Relaxed structures from a DFT study of these cases:
- an O vacancy with added F near the interface of amorphous Al2O3 on amorphous InGaZn4O7
- an O vacancy near the interface of amorphous Al2O3 on amorphous InGaZn4O7

They can include metastable forms and reference structures, such as a clean host or a free molecule. Learned potentials proposed many of the starting structures, and made any amorphous part.

A periodic cell (Al52FGa11In11O155Zn44, net moment 1 μB), relaxed in HSE06:
274
Lattice="11 0 0 0 11 0 0 0 25.5228" pbc="T T T"
Al 3.604 1.342 0.025
Zn 3.566 4.386 0.04
Zn 0.549 1.339 0.201
O 5.514 3.882 0.164
O 8.558 7.761 0.159
Al 10.691 4.591 0.355
Zn 2.232 6.969 0.351
Zn 10.511 7.909 0.445
Zn 5.076 8.633 0.361
Ga 6.629 0.492 0.494
O 6.997 9.726 0.555
In 7.562 5.825 0.665
O 3.184 8.832 0.757
Zn 8.611 2.281 1.413
O 2.99 5.613 1.419
O 5.998 7.205 1.407
O 3.952 1.851 1.683
O 10.427 1.55 1.835
O 6.861 1.353 2.097
O 7.77 3.966 2.061
O 10.872 4.485 2.133
O 0.861 7.6 2.096
In 7.744 8.451 2.096
In 5.717 3.189 2.26
Zn 4.457 6.521 2.376
O 8.629 6.574 2.535
Zn 1.37 5.707 2.582
Zn 2.363 8.901 2.609
Zn 10.732 10.891 2.809
O 9.537 9.355 2.932
Ga 3.054 0.955 3.046
O 1.684 10.682 3.02
Zn 0.335 2.788 3.161
O 4.869 4.87 3.299
In 8.942 4.819 3.631
Zn 10.495 7.704 3.553
O 3.79 7.912 3.615
O 6.954 9.578 3.618
O 4.402 0.01 3.84
O 2.182 2.446 3.791
Zn 6.306 0.64 3.852
O 5.547 2.54 4.355
O 1.968 5.46 4.449
Zn 5.289 8.935 4.433
In 3.443 3.851 4.637
Ga 8.634 10.002 4.577
O 10.211 3.386 4.691
O 10.271 0.146 4.787
Zn 5.76 5.706 4.824
O 0.917 8.367 4.876
O 9.968 6.289 5.005
Zn 2.609 7.315 5.082
O 7.67 0.415 5.346
O 7.585 5.013 5.276
Zn 0.982 10.3 5.27
O 6.341 7.36 5.547
Zn 4.259 0.459 5.726
In 0.393 4.821 5.733
O 8.927 8.608 5.74
Zn 9.425 1.535 5.934
Ga 8.117 6.856 5.893
O 4.65 4.63 6.08
O 2.411 0.216 6.214
In 6.452 3.21 6.18
O 5.099 9.737 6.192
In 10.725 7.913 6.607
O 1.816 3.578 6.671
O 3.244 7.731 6.853
Zn 6.637 10.805 6.911
O 5.374 1.452 7.013
Zn 1.528 1.657 7.042
O 8.194 2.446 7.14
Zn 5.322 8.13 7.226
O 0.572 6.146 7.417
O 0.721 9.477 7.46
Zn 2.765 9.584 7.469
O 10.711 1.46 7.6
O 8.758 6.922 7.708
Zn 4.705 5.117 7.963
O 6.274 4.043 8.185
Zn 2.332 6.785 8.244
Zn 9.72 2.85 8.548
Ga 1.991 3.829 8.525
O 5.617 6.757 8.524
O 6.775 9.657 8.455
Zn 4.25 1.17 8.577
Zn 0.048 10.822 8.668
Zn 7.017 2.369 8.803
Zn 7.332 5.625 8.831
O 2.574 2.114 8.893
O 3.836 10.296 8.934
Zn 10.283 5.702 8.969
O 3.137 5.119 9.105
In 8.341 8.521 9.127
O 8.813 4.464 9.338
O 0.426 3.997 9.434
O 9.516 10.121 9.706
O 5.703 1.407 9.923
O 2.371 7.737 9.862
O 8.587 2.04 10.076
Zn 5.723 10.251 10.104
O 10.489 7.106 10.269
O 1.183 10.952 10.272
O 7.557 7.084 10.388
Zn 5.547 7.281 10.385
In 2.857 9.603 10.714
Ga 8.598 0.373 10.832
In 2.162 1.681 10.973
Ga 8.454 3.669 11.112
Ga 1.113 7.271 11.091
Zn 3.51 5.1 11.201
O 4.789 8.845 11.234
O 6.632 3.888 11.346
Ga 5.428 2.47 11.384
Zn 0.445 4.388 11.4
O 7.184 10.432 11.396
O 3.729 3.179 11.486
Zn 10.806 9.944 11.458
Zn 9.006 6.939 11.697
O 3.512 0.32 11.813
O 9.634 4.922 11.843
O 4.973 6.144 11.935
O 1.762 5.761 12.042
O 1.222 8.795 12.09
O 9.82 0.43 12.183
O 0.77 2.644 12.172
O 9.415 8.66 12.57
Zn 6.49 5.287 12.762
O 8.473 2.618 12.878
Zn 4.783 7.865 12.971
Zn 7.793 9.626 13.039
O 5.643 1.661 13.141
Ga 10.212 1.977 13.144
Al 4.135 0.547 13.413
O 8.017 6.217 13.584
Zn 9.716 5.298 13.8
Zn 10.878 8.539 13.825
O 3.076 7.546 13.881
Al 2.092 6.079 13.972
Ga 7.149 2.42 14.121
Zn 4.356 3.256 14.065
O 6.367 8.348 14.115
Zn 1.592 2.671 14.155
O 2.794 4.45 14.237
O 0.33 6.612 14.237
O 3.214 1.674 14.287
O 4.25 10.007 14.331
O 10.54 3.696 14.354
O 6.248 4.087 14.362
O 0.192 1.245 14.463
O 7.244 10.678 14.63
O 1.236 9.629 14.82
Al 7.65 7.356 14.901
Al 2.861 8.942 14.924
Al 5.811 9.802 15.247
O 9.184 8.017 15.447
Al 0.369 10.982 15.592
O 7.813 1.921 15.791
Al 8.159 0.206 16.021
O 4.467 5.72 16.038
O 1.974 6.043 16.03
O 4.611 3.257 16.142
Al 10.767 3.736 16.069
Al 3.043 4.425 16.131
Al 5.987 4.801 16.065
Al 0.323 6.668 16.058
O 9.729 10.439 16.059
O 1.519 3.28 16.238
O 7.022 6.465 16.316
O 10.166 5.394 16.485
O 5.323 0.193 16.556
O 3.218 8.452 16.579
O 6.376 8.957 16.706
O 7.455 4.234 17.02
O 0.396 8.202 16.984
Al 9.72 8.85 16.953
O 0.982 0.546 17.055
Al 4.84 1.807 17.108
O 9.876 2.878 17.251
Al 3.457 6.493 17.36
Al 1.636 2.028 17.519
Al 7.977 2.588 17.537
Al 8.609 5.53 17.506
O 7.71 0.076 17.755
F 9.183 7.26 17.809
Al 6.289 7.539 17.766
Al 1.939 8.68 17.798
O 3.103 4.719 17.922
O 3.297 1.56 17.955
Al 6.073 10.309 17.987
O 6.161 2.39 18.197
O 4.97 6.578 18.444
O 2.399 7.21 18.608
O 9.533 9.539 18.647
O 7.379 6.433 18.819
O 1.101 2.969 18.913
O 2.208 10.027 18.86
O 8.786 1.963 19.108
Al 10.212 3.125 19.084
O 9.188 4.664 19.074
O 5.938 8.847 19.064
Al 8.948 0.188 19.228
O 5.077 0.165 19.337
Al 3.307 0.354 19.257
Al 2.513 4.196 19.47
Al 5.693 3.067 19.732
Al 9.935 8.502 19.998
O 3.913 3.099 20.112
O 6.418 4.649 20.126
O 1.133 5.296 20.067
Al 5.181 5.939 20.088
O 0.666 8.385 20.149
O 10.667 0.288 20.281
Al 8.152 5.491 20.264
Al 1.999 6.972 20.319
O 9.085 7.061 20.398
Al 1.14 10.136 20.421
O 7.75 10.833 20.546
O 3.564 5.572 20.634
Al 5.008 8.647 20.57
O 2.418 0.42 20.791
Al 6.098 0.351 20.884
O 10.525 3.064 20.93
O 3.281 8.332 20.971
O 5.869 2.068 21.169
O 5.817 7.169 21.202
Al 0.597 4.359 21.43
O 9.499 9.176 21.618
Al 10.729 1.46 21.661
O 5.275 9.987 21.654
Al 4.208 2.64 21.862
O 2.204 3.748 22.052
O 8.441 5.52 22.052
O 1.822 6.622 22.129
Al 8.99 7.323 22.162
Al 8.414 10.5 22.202
O 0.935 10.058 22.356
O 9.223 1.147 22.519
Al 3.278 5.337 22.509
Al 2.32 0.319 22.577
Al 2.953 8.065 22.739
O 3.928 1.146 22.78
O 4.706 4.083 22.826
O 1.043 1.627 22.929
O 6.825 0.322 22.972
O 10.817 4.773 22.986
O 7.609 7.917 23.013
Al 5.946 7.224 23.093
O 4.188 6.83 23.167
O 10.421 7.471 23.223
O 7.561 3.384 23.409
Al 8.989 4.558 23.381
Al 10.606 9.288 23.353
Al 5.043 10.561 23.379
Al 7.881 1.657 23.542
O 3.239 9.838 23.476
Al 0.811 6.353 23.649
Al 1.623 3.278 23.78
O 8.955 9.938 23.864
Al 6.038 4.216 24.003
O 2.272 5.094 24.088
O 5.736 8.871 24.079
O 6.522 5.879 24.21
O 1.913 7.863 24.203
Al 7.693 8.888 24.541
O 2.995 2.737 24.764
Al 2.1 9.566 24.989
O 5.035 0.408 25.071
O 0.384 3.166 25.117
O 9.078 4.737 25.147
O 0.28 9.523 25.067
O 8.002 1.463 25.262
O 0.332 6.158 25.416
O 2.158 0.316 25.478

A periodic cell (Al52FGa11In11O155Zn44, charge +1), relaxed in HSE06:
274
Lattice="11 0 0 0 11 0 0 0 25.5228" pbc="T T T"
Al 3.615 1.33 0.02
Zn 3.587 4.349 0.049
Zn 0.563 1.342 0.149
O 5.524 3.863 0.164
Zn 2.351 6.863 0.194
O 8.575 7.767 0.175
Al 10.694 4.601 0.334
Zn 10.547 7.905 0.435
Zn 5.094 8.637 0.356
Ga 6.649 0.497 0.484
O 7.011 9.729 0.565
In 7.579 5.845 0.65
O 3.194 8.786 0.738
Zn 8.626 2.305 1.387
O 3.011 5.603 1.423
O 6.017 7.214 1.428
O 3.966 1.85 1.683
O 10.444 1.565 1.811
O 6.881 1.355 2.095
O 7.782 3.987 2.052
O 10.873 4.495 2.12
O 0.827 7.614 2.128
In 7.753 8.466 2.101
In 5.741 3.192 2.249
Zn 4.469 6.522 2.372
Zn 1.366 5.742 2.541
O 8.649 6.604 2.575
Zn 2.357 8.863 2.551
Zn 10.698 10.904 2.753
Ga 3.06 0.957 3.025
O 9.533 9.369 2.965
O 1.683 10.668 3.03
Zn 0.336 2.807 3.142
O 4.884 4.87 3.308
In 8.943 4.828 3.627
Zn 10.475 7.691 3.555
O 3.794 7.915 3.619
O 6.961 9.595 3.646
Zn 6.317 0.635 3.838
O 2.182 2.434 3.795
O 4.396 0.016 3.857
O 5.578 2.522 4.346
O 1.961 5.476 4.441
Zn 5.29 8.934 4.42
In 3.432 3.872 4.602
Ga 8.658 10.007 4.601
O 10.215 3.406 4.688
O 10.287 0.169 4.775
Zn 5.762 5.722 4.835
O 0.934 8.393 4.908
O 9.953 6.321 5.043
Zn 1.073 10.349 5.047
Zn 2.618 7.325 5.086
O 7.581 5.017 5.278
O 7.686 0.422 5.372
O 6.348 7.37 5.584
Zn 4.233 0.469 5.731
In 0.392 4.84 5.732
O 8.923 8.645 5.814
Zn 9.426 1.525 5.944
Ga 8.135 6.859 5.907
O 4.645 4.612 6.069
O 2.381 0.18 6.216
In 6.455 3.214 6.154
O 5.093 9.742 6.185
In 10.751 7.959 6.612
O 1.784 3.556 6.677
O 3.278 7.731 6.873
Zn 6.627 10.811 6.906
O 5.356 1.447 7.02
Zn 1.486 1.635 7.014
O 8.184 2.45 7.144
Zn 5.334 8.157 7.252
O 0.572 6.162 7.418
Zn 2.716 9.572 7.476
O 10.684 1.428 7.618
O 8.727 6.898 7.737
O 0.753 9.363 7.681
Zn 4.681 5.099 7.946
O 6.276 4.049 8.171
Zn 2.316 6.787 8.255
O 6.697 9.596 8.433
Ga 1.969 3.802 8.526
O 5.612 6.735 8.519
Zn 4.224 1.18 8.586
Zn 9.732 2.854 8.567
Zn 0.023 10.804 8.704
Zn 7.014 2.375 8.8
Zn 7.326 5.624 8.833
O 2.527 2.076 8.911
O 3.799 10.298 8.94
Zn 10.272 5.716 8.954
O 3.124 5.09 9.091
In 8.326 8.514 9.112
O 8.799 4.471 9.345
O 0.397 3.994 9.423
O 9.465 10.125 9.694
O 5.696 1.407 9.913
O 2.433 7.669 9.913
O 8.575 2.042 10.069
Zn 5.703 10.258 10.112
O 10.488 7.089 10.296
O 7.545 7.091 10.392
Zn 5.528 7.263 10.385
O 1.13 10.939 10.354
In 2.853 9.575 10.722
Ga 8.585 0.376 10.821
In 2.17 1.687 11.014
Ga 8.442 3.666 11.119
Ga 1.117 7.25 11.102
Zn 3.49 5.103 11.205
O 4.8 8.844 11.228
O 6.62 3.896 11.332
Ga 5.426 2.47 11.385
Zn 0.425 4.39 11.393
O 7.17 10.432 11.387
O 3.726 3.179 11.466
Zn 10.816 9.954 11.57
Zn 9.002 6.931 11.697
O 3.532 0.302 11.788
O 9.619 4.907 11.861
O 4.963 6.146 11.932
O 1.742 5.745 12.059
O 1.244 8.802 12.062
O 9.811 0.447 12.17
O 0.756 2.655 12.171
O 9.444 8.715 12.549
Zn 6.49 5.292 12.757
O 8.451 2.586 12.856
Zn 4.772 7.86 12.98
Zn 7.748 9.63 13.041
O 5.644 1.656 13.132
Ga 10.205 2.014 13.16
Al 4.144 0.534 13.4
O 8.032 6.267 13.541
Zn 9.711 5.304 13.827
O 3.051 7.548 13.859
Al 2.078 6.072 13.996
Zn 10.714 8.511 14.014
Ga 7.144 2.415 14.13
Zn 4.357 3.246 14.076
O 6.355 8.354 14.094
O 3.199 1.668 14.232
Zn 1.587 2.681 14.176
O 2.794 4.444 14.238
O 6.257 4.093 14.345
O 0.312 6.6 14.276
O 4.24 9.999 14.322
O 0.2 1.235 14.435
O 10.496 3.675 14.364
O 7.23 10.663 14.639
O 1.204 9.632 14.778
Al 7.628 7.37 14.895
Al 2.831 8.949 14.905
Al 5.791 9.792 15.279
O 9.161 8.085 15.391
Al 0.369 10.985 15.574
O 7.812 1.913 15.784
Al 8.153 0.201 16.025
O 4.479 5.699 16.042
O 1.997 6.034 16.027
O 4.603 3.226 16.121
Al 10.742 3.73 16.086
Al 3.058 4.408 16.142
Al 6.026 4.815 16.056
Al 0.346 6.63 16.117
O 9.735 10.45 16.053
O 1.508 3.282 16.232
O 7.033 6.445 16.27
O 10.156 5.381 16.495
O 5.323 0.174 16.558
O 3.202 8.466 16.553
O 6.378 8.92 16.719
O 0.409 8.223 16.936
O 0.996 0.555 17.033
O 7.474 4.216 16.989
Al 9.724 8.861 16.962
Al 4.848 1.794 17.117
O 9.886 2.832 17.257
Al 3.459 6.501 17.355
Al 1.634 2.043 17.53
Al 7.982 2.589 17.547
Al 8.548 5.567 17.56
F 9.256 7.287 17.738
O 7.714 0.066 17.754
Al 6.348 7.507 17.843
Al 1.937 8.698 17.784
O 3.295 1.562 17.947
O 3.115 4.709 17.923
Al 6.084 10.287 17.993
O 6.162 2.391 18.197
O 4.907 6.654 18.443
O 2.36 7.21 18.578
O 9.556 9.553 18.65
O 7.374 6.394 18.773
O 2.201 10.054 18.836
O 1.1 2.973 18.92
O 8.78 1.96 19.118
Al 10.203 3.13 19.1
O 9.186 4.65 19.073
O 5.978 8.859 19.095
Al 8.955 0.189 19.239
O 5.082 0.166 19.322
Al 3.316 0.366 19.259
Al 2.533 4.2 19.487
Al 5.697 3.055 19.745
Al 5.22 5.933 20.048
Al 9.954 8.509 20.003
O 3.906 3.069 20.126
O 1.144 5.303 20.054
O 0.688 8.405 20.142
O 6.392 4.61 20.174
Al 8.12 5.551 20.205
O 10.68 0.303 20.283
Al 2.003 6.976 20.305
O 9.175 7.045 20.412
Al 1.145 10.149 20.422
O 3.586 5.567 20.616
Al 5.022 8.634 20.573
O 7.758 10.829 20.55
O 2.438 0.411 20.795
Al 6.102 0.331 20.868
O 10.53 3.071 20.942
O 3.287 8.331 20.95
O 5.872 2.04 21.175
O 5.827 7.159 21.199
Al 0.586 4.385 21.42
O 9.513 9.19 21.621
Al 10.736 1.469 21.668
O 5.276 9.982 21.655
Al 4.237 2.623 21.871
O 8.403 5.538 22.034
O 2.187 3.775 22.059
O 1.828 6.622 22.116
Al 8.999 7.317 22.154
Al 8.419 10.501 22.209
O 0.947 10.061 22.358
O 9.229 1.149 22.522
Al 3.289 5.341 22.492
Al 2.332 0.315 22.578
Al 2.955 8.074 22.716
O 3.934 1.145 22.803
O 4.7 4.073 22.84
O 1.056 1.624 22.939
O 6.834 0.315 22.988
O 10.806 4.809 22.973
O 7.622 7.919 23.015
Al 5.958 7.223 23.082
O 4.192 6.843 23.163
O 10.416 7.484 23.235
O 7.561 3.39 23.407
Al 8.974 4.58 23.352
Al 10.61 9.297 23.35
Al 5.058 10.559 23.38
Al 7.885 1.664 23.533
O 3.25 9.837 23.478
Al 0.793 6.363 23.623
Al 1.632 3.283 23.771
O 8.965 9.945 23.873
Al 6.043 4.218 23.999
O 2.298 5.113 24.101
O 5.754 8.871 24.083
O 6.512 5.884 24.226
O 1.903 7.876 24.172
Al 7.707 8.888 24.54
O 2.981 2.724 24.778
Al 2.107 9.554 24.986
O 5.047 0.397 25.081
O 0.381 3.176 25.096
O 9.082 4.757 25.129
O 0.288 9.534 25.071
O 8.014 1.474 25.257
O 0.362 6.162 25.413
O 2.175 0.296 25.517
